Relaxed crystal structures

CuTa2O6 (P42/mnm), relaxed in r2SCAN+U:
{"group": "P4_2/mnm", "cell": {"a": 4.698, "c": 9.276}, "sites": [["Cu", "2a", 0, 0, 0], ["Ta", "4e", 0, 0, 0.3319], ["O", "4f", 0.3058, 0.3058, 0], ["O", "8j", 0.2952, 0.2952, 0.3209]]}
